Relaxed structures: PtTeS on BiClTe

In the stack, the two sheets are strained by up to about 3% to share a cell.

The stack (Bi3Cl3Pt4S4Te7), relaxed in r2SCAN+rVV10:
21
Lattice="7.4351 0 0 -3.7175 6.4389 0 0 0 23.4705" pbc="T T F"
Cl -1.233 2.148 7.013
Cl 2.474 4.298 7.013
Cl -1.24 6.433 7.013
Bi 3.718 2.146 8.624
Bi -0.001 4.294 8.627
Bi -3.717 6.438 8.624
Te 4.95 0.008 10.377
Te 1.252 2.144 10.37
Te 4.952 4.287 10.381
S 0.296 2.32 13.805
S 4.026 2.313 13.789
S -1.541 5.543 13.795
S 2.175 5.528 13.799
Pt 0.311 0.169 15.023
Pt 4.029 0.17 15.022
Pt -1.552 3.391 15.024
Pt 2.169 3.387 15.023
Te 2.171 1.24 16.494
Te 5.889 1.245 16.494
Te 0.309 4.462 16.492
Te 4.023 4.465 16.496
